Relaxed structures: Pnma Sb2S3(100) on P21/c Sr2B2O5(001)

2 cells of Sb2S3(100) on 2 of Sr2B2O5(001), with [010] along [100]; the film is strained by +0.6% and −4.9% in the plane and +2.2% along its normal. The learned potential PET-MAD placed the film on the substrate, for up to three pairs of terminations. DFT then relaxed up to 6 Å on each side of the interface, with the rest of the substrate held and the rest of the film rigid, and the same atoms of each slab alone.

The interface (32 B, 80 O, 48 S, 32 Sb and 32 Sr atoms), relaxed in r2SCAN+rVV10:
224
Lattice="0 7.7226 0 -10.6707 0 0 0 0 60.48" pbc="T T F"
O -6.015 6.994 7.275
O -0.68 6.994 7.275
Sr -7.571 1.355 7.538
Sr -2.236 1.355 7.538
O -9.163 3.147 7.558
O -3.828 3.147 7.558
O -6.235 3.324 7.733
O -0.899 3.324 7.733
Sr -7.756 5.225 7.79
Sr -2.421 5.225 7.79
B -10.313 3.571 8.122
B -4.978 3.571 8.122
B -10.531 7.442 8.245
B -5.195 7.442 8.245
O -9.176 7.328 8.366
O -3.84 7.328 8.366
O -5.945 0.465 9.252
O -0.61 0.465 9.252
O -10.067 4.434 9.274
O -4.731 4.434 9.274
O -6.892 5.241 10.107
O -1.557 5.241 10.107
B -5.539 5.141 10.225
B -0.204 5.141 10.225
B -5.726 1.266 10.396
B -0.39 1.266 10.396
Sr -8.262 7.31 10.819
Sr -2.927 7.31 10.819
O -9.854 1.459 10.966
O -4.519 1.459 10.966
O -6.878 1.725 10.957
O -1.542 1.725 10.957
Sr -8.479 3.531 11.159
Sr -3.144 3.531 11.159
O -10.134 5.647 11.252
O -4.799 5.647 11.252
O -7.495 7.284 13.176
O -2.16 7.284 13.176
Sr -5.817 1.72 13.268
Sr -0.482 1.72 13.268
O -7.184 3.795 13.423
O -1.849 3.795 13.423
O -9.539 3.505 13.5
O -4.203 3.505 13.5
Sr -5.576 5.646 13.604
Sr -0.241 5.646 13.604
B -8.374 3.959 14.04
B -3.039 3.959 14.04
B -8.251 0.102 14.172
B -2.915 0.102 14.172
O -9.598 0.01 14.31
O -4.263 0.01 14.31
O -7.451 0.867 15.094
O -2.116 0.867 15.094
O -8.555 4.722 15.226
O -3.22 4.722 15.226
O -6.408 5.579 16.01
O -1.073 5.579 16.01
B -7.755 5.487 16.148
B -2.42 5.487 16.148
B -7.631 1.631 16.28
B -2.296 1.631 16.28
Sr -10.429 7.666 16.717
Sr -5.094 7.666 16.717
O -6.467 2.085 16.82
O -1.132 2.085 16.82
O -8.822 1.794 16.897
O -3.486 1.794 16.897
Sr -10.189 3.87 17.052
Sr -4.854 3.87 17.052
O -8.511 6.029 17.144
O -3.176 6.029 17.144
O -5.843 7.639 19.078
O -0.508 7.639 19.078
Sr -7.521 2.075 19.169
Sr -2.186 2.075 19.169
O -6.154 4.151 19.324
O -0.819 4.151 19.324
O -9.135 3.86 19.401
O -3.8 3.86 19.401
Sr -7.762 6.001 19.505
Sr -2.426 6.001 19.505
B -10.299 4.314 19.941
B -4.964 4.314 19.941
B -10.423 0.458 20.073
B -5.088 0.458 20.073
O -9.076 0.366 20.211
O -3.74 0.366 20.211
O -5.887 1.223 20.996
O -0.552 1.223 20.996
O -10.119 5.078 21.127
O -4.783 5.078 21.127
O -6.93 5.935 21.912
O -1.595 5.935 21.912
B -5.583 5.843 22.05
B -0.248 5.843 22.05
B -5.707 1.986 22.182
B -0.371 1.986 22.182
Sr -8.244 0.299 22.618
Sr -2.909 0.299 22.618
O -6.871 2.441 22.722
O -1.536 2.441 22.722
O -9.852 2.15 22.799
O -4.517 2.15 22.799
Sr -8.485 4.225 22.954
Sr -3.149 4.225 22.954
O -10.163 6.384 23.045
O -4.827 6.384 23.045
O -7.53 0.181 24.936
O -2.148 0.277 24.951
Sr -0.484 2.414 25.038
Sr -5.814 2.448 25.138
O -4.204 4.238 25.247
O -7.202 4.53 25.181
O -1.844 4.461 25.248
Sr -0.292 6.361 25.341
O -9.551 4.214 25.436
Sr -5.561 6.367 25.434
B -8.353 4.718 25.845
B -3.052 4.67 25.824
B -8.255 0.72 25.949
B -2.876 0.801 25.978
O -9.617 0.684 26.074
O -4.225 0.73 26.112
O -7.439 1.395 26.894
O -2.041 1.496 26.918
O -3.245 5.479 26.966
O -8.481 5.564 26.985
O -1.076 6.292 27.754
B -2.44 6.247 27.901
O -6.405 6.392 27.944
B -7.587 2.37 27.951
B -2.272 2.389 28.043
B -7.728 6.227 27.995
O -6.412 2.962 28.229
Sr -10.49 0.707 28.369
O -3.506 2.7 28.419
Sr -4.98 0.795 28.506
O -8.801 2.538 28.531
Sr -10.21 4.502 28.469
O -1.098 2.77 28.61
Sr -4.805 4.651 28.885
O -3.186 6.816 28.854
O -8.623 6.644 28.99
S -7.034 0.884 30.884
S -7.157 4.685 30.947
Sb -8.598 6.675 31.213
Sb -8.829 2.805 31.634
S -4.422 2.818 31.78
S -4.411 6.579 31.796
S -10.53 4.634 32.805
S -10.627 0.894 32.852
Sb -5.579 0.821 33.012
Sb -5.423 4.692 33.133
Sb -1.978 6.638 33.648
Sb -1.831 2.73 33.665
S -7.784 2.705 33.848
S -7.828 6.684 33.78
S -3.223 0.802 34.766
S -3.287 4.748 34.765
Sb -9.339 0.695 34.97
Sb -9.54 4.644 35.088
S -0.525 6.575 35.708
S -0.556 2.81 35.783
S -5.921 0.877 36.759
S -5.921 4.738 36.759
Sb -4.218 2.829 37.411
Sb -4.218 6.69 37.411
S -8.604 2.798 37.704
S -8.604 6.66 37.704
S -2.523 0.874 38.623
S -2.523 4.735 38.623
Sb -7.381 0.871 38.853
Sb -7.381 4.733 38.853
Sb -0.362 2.819 39.44
Sb -0.362 6.681 39.44
S -5.229 2.809 39.675
S -5.229 6.67 39.675
S -9.824 0.89 40.595
S -9.824 4.752 40.595
Sb -3.518 0.858 40.899
Sb -3.518 4.719 40.899
S -1.816 2.809 41.552
S -1.816 6.67 41.552
S -7.167 0.878 42.605
S -7.167 4.739 42.605
Sb -8.865 2.791 43.262
Sb -8.865 6.652 43.262
S -4.485 2.82 43.568
S -4.485 6.681 43.568
S -10.576 0.875 44.466
S -10.576 4.736 44.466
Sb -5.711 0.891 44.707
Sb -5.711 4.753 44.707
Sb -2.054 2.8 45.302
Sb -2.054 6.661 45.302
S -7.856 2.806 45.535
S -7.856 6.668 45.535
S -3.269 0.863 46.453
S -3.269 4.724 46.453
Sb -9.576 0.894 46.741
Sb -9.576 4.755 46.741
S -0.597 2.809 47.403
S -0.597 6.671 47.403
S -5.937 0.863 48.415
S -5.937 4.724 48.415
Sb -4.2 2.797 49.109
Sb -4.2 6.659 49.109
S -8.652 2.79 49.44
S -8.652 6.651 49.44
S -2.537 0.861 50.312
S -2.537 4.722 50.312
Sb -7.33 0.862 50.513
Sb -7.33 4.723 50.513
S -5.283 2.789 51.329
Sb -0.2 2.796 51.295
S -5.283 6.651 51.329
Sb -0.2 6.657 51.295
S -9.752 0.863 52.491
S -9.752 4.724 52.491
Sb -3.489 0.864 52.57
Sb -3.489 4.725 52.57
S -1.895 2.792 53.31
S -1.895 6.653 53.31

The strained slab of Pnma Sb2S3(100) alone (48 S and 32 Sb atoms), relaxed in r2SCAN+rVV10:
80
Lattice="0 7.7226 0 -10.6707 0 0 0 0 35.84" pbc="T T F"
S -7.203 0.835 6.663
S -7.203 4.696 6.664
Sb -8.805 2.766 7.426
Sb -8.802 6.628 7.426
S -4.377 2.765 7.499
S -4.375 6.626 7.5
S -10.575 0.833 8.676
Sb -5.531 0.834 8.669
S -10.575 4.695 8.677
Sb -5.531 4.696 8.67
Sb -1.991 2.767 9.494
Sb -1.992 6.628 9.495
S -7.835 2.766 9.672
S -7.833 6.627 9.672
S -3.304 0.834 10.567
S -3.303 4.696 10.568
Sb -9.511 0.833 10.901
Sb -9.509 4.697 10.9
S -0.58 2.765 11.582
S -0.581 6.627 11.584
S -5.912 0.848 12.604
S -5.912 4.709 12.604
Sb -4.21 2.8 13.256
Sb -4.21 6.661 13.256
S -8.595 2.769 13.55
S -8.595 6.631 13.55
S -2.514 0.845 14.468
S -2.514 4.706 14.468
Sb -7.372 0.842 14.698
Sb -7.372 4.704 14.698
Sb -0.353 2.791 15.285
Sb -0.353 6.652 15.285
S -5.22 2.78 15.52
S -5.22 6.641 15.52
S -9.815 0.862 16.441
S -9.815 4.723 16.441
Sb -3.509 0.829 16.745
Sb -3.509 4.69 16.745
S -1.807 2.78 17.397
S -1.807 6.641 17.397
S -7.158 0.849 18.45
S -7.158 4.71 18.45
Sb -8.856 2.762 19.108
Sb -8.856 6.623 19.108
S -4.476 2.791 19.414
S -4.476 6.652 19.414
S -10.568 0.846 20.311
S -10.568 4.707 20.311
Sb -5.702 0.863 20.552
Sb -5.702 4.724 20.552
Sb -2.046 2.771 21.148
Sb -2.046 6.632 21.148
S -7.847 2.777 21.38
S -7.847 6.639 21.38
S -3.26 0.834 22.299
S -3.26 4.695 22.299
Sb -9.567 0.865 22.586
Sb -9.567 4.726 22.586
S -0.588 2.78 23.248
S -0.588 6.642 23.248
S -5.928 0.834 24.261
S -5.928 4.695 24.261
Sb -4.191 2.768 24.955
Sb -4.191 6.63 24.955
S -8.643 2.761 25.285
S -8.643 6.622 25.285
S -2.528 0.832 26.157
S -2.528 4.693 26.157
Sb -7.321 0.833 26.359
Sb -7.321 4.695 26.359
Sb -0.191 2.767 27.14
Sb -0.191 6.629 27.14
S -5.274 2.761 27.175
S -5.274 6.622 27.175
S -9.742 0.834 28.336
S -9.742 4.695 28.336
Sb -3.48 0.835 28.415
Sb -3.48 4.697 28.415
S -1.886 2.763 29.155
S -1.886 6.624 29.155
